Relaxed crystal structures

FeB31N32 (C2), relaxed in r2SCAN+rVV10:
{"group": "C2", "cell": {"a": 16.434, "b": 8.725, "c": 10.073, "beta": 126.81}, "sites": [["Fe", "2a", 0, 0, 0], ["B", "2a", 0, 0.5091, 0], ["B", "2b", 0, 0.0049, 0.5], ["B", "2b", 0, 0.5026, 0.5], ["B", "4c", 0.0003, 0.5049, 0.7464], ["B", "4c", 0.0019, 0.7538, 0.3793], ["B", "4c", 0.0029, 0.2533, 0.3782], ["B", "4c", 0.0052, 0.2652, 0.1333], ["B", "4c", 0.0118, 0.7484, 0.1432], ["B", "4c", 0.0175, 0.0025, 0.2747], ["B", "4c", 0.2483, 0.419, 0.6231], ["B", "4c", 0.2494, 0.1693, 0.4993], ["B", "4c", 0.2487, 0.169, 0.7487], ["B", "4c", 0.2487, 0.1689, 0.9986], ["B", "4c", 0.2486, 0.419, 0.3737], ["B", "4c", 0.2489, 0.4187, 0.8738], ["B", "4c", 0.25, 0.1692, 0.2502], ["B", "4c", 0.2499, 0.919, 0.8748], ["N", "2a", 0, 0.2011, 0], ["N", "2a", 0, 0.6745, 0], ["N", "2b", 0, 0.1706, 0.5], ["N", "2b", 0, 0.6691, 0.5], ["N", "4c", 0.0002, 0.6681, 0.2552], ["N", "4c", 0.0005, 0.4192, 0.6243], ["N", "4c", 0.0021, 0.4291, 0.1298], ["N", "4c", 0.0038, 0.9204, 0.383], ["N", "4c", 0.0099, 0.1715, 0.26], ["N", "4c", 0.037, 0.9055, 0.1834], ["N", "4c", 0.2469, 0.3357, 0.4967], ["N", "4c", 0.2485, 0.0854, 0.1236], ["N", "4c", 0.2478, 0.3356, 0.7479], ["N", "4c", 0.2488, 0.0856, 0.8739], ["N", "4c", 0.2492, 0.3355, 0.9993], ["N", "4c", 0.2485, 0.5858, 0.6236], ["N", "4c", 0.2497, 0.3357, 0.2497], ["N", "4c", 0.2499, 0.5858, 0.375]]}

WB31N32 (C2), relaxed in r2SCAN+rVV10:
{"group": "C2", "cell": {"a": 16.964, "b": 8.706, "c": 16.939, "beta": 107.28}, "sites": [["W", "2a", 0, 0, 0], ["W", "2b", 0, 0.4998, 0.5], ["B", "2a", 0, 0.5273, 0], ["B", "2b", 0, 0.0274, 0.5], ["B", "4c", 0.0026, 0.1915, 0.2471], ["B", "4c", 0.0028, 0.6915, 0.2473], ["B", "4c", 0.0591, 0.2643, 0.575], ["B", "4c", 0.0593, 0.4412, 0.8157], ["B", "4c", 0.0606, 0.7818, 0.5674], ["B", "4c", 0.0636, 0.9414, 0.8116], ["B", "4c", 0.0648, 0.9415, 0.31], ["B", "4c", 0.0671, 0.2818, 0.061], ["B", "4c", 0.068, 0.4412, 0.307], ["B", "4c", 0.0747, 0.7641, 0.0596], ["B", "4c", 0.1172, 0.5187, 0.6399], ["B", "4c", 0.1256, 0.1912, 0.8743], ["B", "4c", 0.1259, 0.521, 0.1278], ["B", "4c", 0.126, 0.6915, 0.8738], ["B", "4c", 0.1274, 0.0212, 0.6261], ["B", "4c", 0.1289, 0.1918, 0.3713], ["B", "4c", 0.1289, 0.6913, 0.3712], ["B", "4c", 0.1394, 0.0186, 0.118], ["B", "4c", 0.1854, 0.4412, 0.9397], ["B", "4c", 0.1849, 0.7695, 0.6901], ["B", "4c", 0.188, 0.7703, 0.19], ["B", "4c", 0.1889, 0.9416, 0.4362], ["B", "4c", 0.1899, 0.2695, 0.1854], ["B", "4c", 0.1895, 0.2704, 0.6881], ["B", "4c", 0.1904, 0.4416, 0.4344], ["B", "4c", 0.191, 0.9411, 0.9338], ["B", "4c", 0.2483, 0.5187, 0.2519], ["B", "4c", 0.2494, 0.1915, 0.0003], ["B", "4c", 0.2496, 0.1915, 0.5005], ["B", "4c", 0.2499, 0.5212, 0.7498], ["N", "2a", 0, 0.2139, 0], ["N", "2a", 0, 0.6951, 0], ["N", "2b", 0, 0.1953, 0.5], ["N", "2b", 0, 0.7137, 0.5], ["N", "4c", 0.0014, 0.8581, 0.2485], ["N", "4c", 0.0055, 0.3579, 0.2441], ["N", "4c", 0.0463, 0.4174, 0.6042], ["N", "4c", 0.0609, 0.6079, 0.8141], ["N", "4c", 0.0617, 0.9461, 0.5651], ["N", "4c", 0.0636, 0.1083, 0.8112], ["N", "4c", 0.0654, 0.1083, 0.3096], ["N", "4c", 0.0649, 0.446, 0.062], ["N", "4c", 0.0675, 0.6082, 0.3074], ["N", "4c", 0.1036, 0.9173, 0.0472], ["N", "4c", 0.117, 0.6878, 0.6322], ["N", "4c", 0.1234, 0.3579, 0.8766], ["N", "4c", 0.1262, 0.6847, 0.129], ["N", "4c", 0.1285, 0.1849, 0.6265], ["N", "4c", 0.1277, 0.8582, 0.3723], ["N", "4c", 0.1292, 0.8576, 0.8706], ["N", "4c", 0.131, 0.358, 0.3691], ["N", "4c", 0.1316, 0.1877, 0.1178], ["N", "4c", 0.1871, 0.4352, 0.1889], ["N", "4c", 0.1871, 0.6081, 0.938], ["N", "4c", 0.1882, 0.437, 0.6894], ["N", "4c", 0.1892, 0.1082, 0.4358], ["N", "4c", 0.1886, 0.9353, 0.6871], ["N", "4c", 0.1893, 0.9369, 0.1889], ["N", "4c", 0.1901, 0.1081, 0.9349], ["N", "4c", 0.1913, 0.6084, 0.4339], ["N", "4c", 0.2461, 0.3578, 0.0037], ["N", "4c", 0.2476, 0.6856, 0.2526], ["N", "4c", 0.2481, 0.6868, 0.7518], ["N", "4c", 0.2495, 0.8582, 0.5006]]}

FeB31N32 (Imm2), relaxed in vdW-DF3-opt2:
{"group": "Imm2", "cell": {"a": 10.084, "b": 12.984, "c": 8.784}, "sites": [["Fe", "2a", 0, 0, 0], ["B", "2a", 0, 0, 0.4931], ["B", "2b", 0, 0.5, 0.4909], ["B", "2b", 0, 0.5, 0.9891], ["B", "4c", 0.1294, 0, 0.2536], ["B", "4c", 0.1295, 0, 0.7312], ["B", "4c", 0.2547, 0, 0.4914], ["B", "4c", 0.2548, 0, 0.9897], ["B", "4c", 0.3756, 0, 0.2394], ["B", "4c", 0.3772, 0, 0.7401], ["B", "4d", 0, 0.2507, 0.1557], ["B", "4d", 0, 0.2508, 0.6559], ["B", "8e", 0.125, 0.2501, 0.4058], ["B", "8e", 0.1249, 0.2509, 0.9058], ["B", "8e", 0.25, 0.2498, 0.6558], ["N", "2a", 0, 0, 0.1947], ["N", "2a", 0, 0, 0.6562], ["N", "2b", 0, 0.5, 0.1556], ["N", "2b", 0, 0.5, 0.6562], ["N", "4c", 0.1288, 0, 0.416], ["N", "4c", 0.1409, 0, 0.891], ["N", "4c", 0.25, 0, 0.1577], ["N", "4c", 0.2551, 0, 0.6539], ["N", "4c", 0.3766, 0, 0.4051], ["N", "4c", 0.378, 0, 0.9065], ["N", "4d", 0, 0.2505, 0.3223], ["N", "4d", 0, 0.2516, 0.8222], ["N", "8e", 0.125, 0.2503, 0.5723], ["N", "8e", 0.125, 0.2513, 0.0723], ["N", "8e", 0.25, 0.2497, 0.3223]]}

CrB31N32 (Imm2), relaxed in r2SCAN+rVV10:
{"group": "Imm2", "cell": {"a": 10.092, "b": 13.029, "c": 8.739}, "sites": [["Cr", "2a", 0, 0, 0], ["B", "2a", 0, 0, 0.4971], ["B", "2b", 0, 0.5, 0.0032], ["B", "2b", 0, 0.5, 0.501], ["B", "4c", 0.1289, 0, 0.7396], ["B", "4c", 0.1317, 0, 0.2589], ["B", "4c", 0.2543, 0, 0.5013], ["B", "4c", 0.2591, 0, 0.0022], ["B", "4c", 0.3758, 0, 0.7521], ["B", "4c", 0.3778, 0, 0.2524], ["B", "4d", 0, 0.2502, 0.3342], ["B", "4d", 0, 0.2497, 0.834], ["B", "8e", 0.1251, 0.25, 0.0842], ["B", "8e", 0.125, 0.2499, 0.5842], ["B", "8e", 0.25, 0.2496, 0.8341], ["N", "2a", 0, 0, 0.3322], ["N", "2a", 0, 0, 0.8015], ["N", "2b", 0, 0.5, 0.3352], ["N", "2b", 0, 0.5, 0.8371], ["N", "4c", 0.128, 0, 0.5762], ["N", "4c", 0.1485, 0, 0.0994], ["N", "4c", 0.2506, 0, 0.8338], ["N", "4c", 0.2558, 0, 0.3386], ["N", "4c", 0.3765, 0, 0.5867], ["N", "4c", 0.3803, 0, 0.0859], ["N", "4d", 0, 0.25, 0.1675], ["N", "4d", 0, 0.25, 0.6674], ["N", "8e", 0.125, 0.2502, 0.4175], ["N", "8e", 0.125, 0.2496, 0.9175], ["N", "8e", 0.2499, 0.2495, 0.6675]]}

CoB31N32 (C2), relaxed in r2SCAN+rVV10:
{"group": "C2", "cell": {"a": 16.496, "b": 8.721, "c": 10.068, "beta": 126.98}, "sites": [["Co", "2a", 0, 0, 0], ["B", "2a", 0, 0.507, 0], ["B", "2b", 0, 0.0038, 0.5], ["B", "2b", 0, 0.5017, 0.5], ["B", "4c", 0, 0.5035, 0.2537], ["B", "4c", 0.0019, 0.7527, 0.3792], ["B", "4c", 0.0026, 0.2524, 0.3781], ["B", "4c", 0.0044, 0.263, 0.1328], ["B", "4c", 0.0104, 0.747, 0.141], ["B", "4c", 0.0151, 0.002, 0.272], ["B", "4c", 0.2481, 0.4193, 0.623], ["B", "4c", 0.2485, 0.4191, 0.8734], ["B", "4c", 0.2486, 0.1693, 0.7487], ["B", "4c", 0.249, 0.4192, 0.374], ["B", "4c", 0.2492, 0.6692, 0.7491], ["B", "4c", 0.2498, 0.1694, 0.4996], ["B", "4c", 0.2497, 0.1691, 0.9997], ["B", "4c", 0.2498, 0.9192, 0.8748], ["N", "2a", 0, 0.1981, 0], ["N", "2a", 0, 0.6723, 0], ["N", "2b", 0, 0.1695, 0.5], ["N", "2b", 0, 0.6682, 0.5], ["N", "4c", 0.0003, 0.4182, 0.624], ["N", "4c", 0.0008, 0.667, 0.2554], ["N", "4c", 0.0018, 0.427, 0.1294], ["N", "4c", 0.0036, 0.9193, 0.3825], ["N", "4c", 0.0085, 0.1704, 0.2589], ["N", "4c", 0.0327, 0.9055, 0.1777], ["N", "4c", 0.2473, 0.3358, 0.7474], ["N", "4c", 0.2475, 0.3359, 0.4974], ["N", "4c", 0.248, 0.586, 0.6231], ["N", "4c", 0.2492, 0.0858, 0.8742], ["N", "4c", 0.2494, 0.5858, 0.8744], ["N", "4c", 0.25, 0.086, 0.625], ["N", "4c", 0.2496, 0.3358, 0.9996], ["N", "4c", 0.2499, 0.8359, 0.75]]}

NiB31N32 (C2), relaxed in r2SCAN+rVV10:
{"group": "C2", "cell": {"a": 16.434, "b": 8.714, "c": 10.058, "beta": 126.73}, "sites": [["Ni", "2a", 0, 0, 0], ["B", "2a", 0, 0.4883, 0], ["B", "2b", 0, 0.4934, 0.5], ["B", "2b", 0, 0.9914, 0.5], ["B", "4c", 0, 0.4919, 0.253], ["B", "4c", 0.0025, 0.2424, 0.3795], ["B", "4c", 0.0022, 0.7427, 0.3776], ["B", "4c", 0.0031, 0.7336, 0.1304], ["B", "4c", 0.012, 0.2478, 0.1421], ["B", "4c", 0.0162, 0.9922, 0.2725], ["B", "4c", 0.248, 0.5753, 0.6229], ["B", "4c", 0.2487, 0.5754, 0.3737], ["B", "4c", 0.2487, 0.5755, 0.8736], ["B", "4c", 0.2495, 0.8251, 0.4993], ["B", "4c", 0.2485, 0.8253, 0.7486], ["B", "4c", 0.2494, 0.8255, 0.9994], ["B", "4c", 0.2497, 0.0754, 0.8747], ["B", "4c", 0.2496, 0.3253, 0.7496], ["N", "2a", 0, 0.3222, 0], ["N", "2a", 0, 0.7998, 0], ["N", "2b", 0, 0.3268, 0.5], ["N", "2b", 0, 0.8256, 0.5], ["N", "4c", 0.0013, 0.5687, 0.1283], ["N", "4c", 0.0006, 0.5768, 0.6246], ["N", "4c", 0.0017, 0.3279, 0.2558], ["N", "4c", 0.004, 0.0759, 0.3824], ["N", "4c", 0.0082, 0.8247, 0.2583], ["N", "4c", 0.0366, 0.0892, 0.1813], ["N", "4c", 0.247, 0.6587, 0.4968], ["N", "4c", 0.2474, 0.6587, 0.7474], ["N", "4c", 0.2482, 0.4086, 0.6233], ["N", "4c", 0.249, 0.9087, 0.874], ["N", "4c", 0.25, 0.1586, 0.7501], ["N", "4c", 0.25, 0.4086, 0.3751], ["N", "4c", 0.2499, 0.4088, 0.8749], ["N", "4c", 0.2497, 0.6588, 0.9997]]}

CuB31N32 (Imm2), relaxed in r2SCAN+rVV10:
{"group": "Imm2", "cell": {"a": 10.08, "b": 13.003, "c": 8.729}, "sites": [["Cu", "2a", 0, 0, 0], ["B", "2a", 0, 0, 0.4979], ["B", "2b", 0, 0.5, 0.0025], ["B", "2b", 0, 0.5, 0.5005], ["B", "4c", 0.129, 0, 0.7417], ["B", "4c", 0.1301, 0, 0.258], ["B", "4c", 0.2537, 0, 0.5012], ["B", "4c", 0.2578, 0, 0.001], ["B", "4c", 0.3759, 0, 0.7515], ["B", "4c", 0.3774, 0, 0.252], ["B", "4d", 0, 0.2492, 0.8339], ["B", "4d", 0, 0.25, 0.334], ["B", "8e", 0.1251, 0.2496, 0.084], ["B", "8e", 0.125, 0.2498, 0.584], ["B", "8e", 0.25, 0.2495, 0.8339], ["N", "2a", 0, 0, 0.333], ["N", "2a", 0, 0, 0.8026], ["N", "2b", 0, 0.5, 0.3347], ["N", "2b", 0, 0.5, 0.8364], ["N", "4c", 0.1275, 0, 0.5773], ["N", "4c", 0.1478, 0, 0.0989], ["N", "4c", 0.251, 0, 0.8334], ["N", "4c", 0.255, 0, 0.338], ["N", "4c", 0.3764, 0, 0.586], ["N", "4c", 0.3797, 0, 0.0856], ["N", "4d", 0, 0.2495, 0.1673], ["N", "4d", 0, 0.2498, 0.6672], ["N", "8e", 0.125, 0.2491, 0.9173], ["N", "8e", 0.125, 0.2502, 0.4173], ["N", "8e", 0.2499, 0.2496, 0.6673]]}

RuB31N32 (Imm2), relaxed in r2SCAN+rVV10:
{"group": "Imm2", "cell": {"a": 10.104, "b": 13.161, "c": 8.747}, "sites": [["Ru", "2a", 0, 0, 0], ["B", "2a", 0, 0, 0.4979], ["B", "2b", 0, 0.5, 0.4926], ["B", "2b", 0, 0.5, 0.9902], ["B", "4c", 0.1314, 0, 0.2569], ["B", "4c", 0.1321, 0, 0.7338], ["B", "4c", 0.2554, 0, 0.4933], ["B", "4c", 0.2605, 0, 0.9911], ["B", "4c", 0.3761, 0, 0.2415], ["B", "4c", 0.3783, 0, 0.7409], ["B", "4d", 0, 0.2508, 0.6563], ["B", "4d", 0, 0.2515, 0.1559], ["B", "8e", 0.125, 0.25, 0.4061], ["B", "8e", 0.1249, 0.2513, 0.9063], ["B", "8e", 0.2499, 0.2509, 0.1562], ["N", "2a", 0, 0, 0.2002], ["N", "2a", 0, 0, 0.6622], ["N", "2b", 0, 0.5, 0.1561], ["N", "2b", 0, 0.5, 0.6583], ["N", "4c", 0.1286, 0, 0.4192], ["N", "4c", 0.151, 0, 0.8923], ["N", "4c", 0.2505, 0, 0.1596], ["N", "4c", 0.2567, 0, 0.6551], ["N", "4c", 0.3767, 0, 0.4067], ["N", "4c", 0.3809, 0, 0.9074], ["N", "4d", 0, 0.2504, 0.3227], ["N", "4d", 0, 0.2521, 0.8228], ["N", "8e", 0.125, 0.25, 0.5728], ["N", "8e", 0.1251, 0.2527, 0.0729], ["N", "8e", 0.25, 0.2496, 0.3229]]}
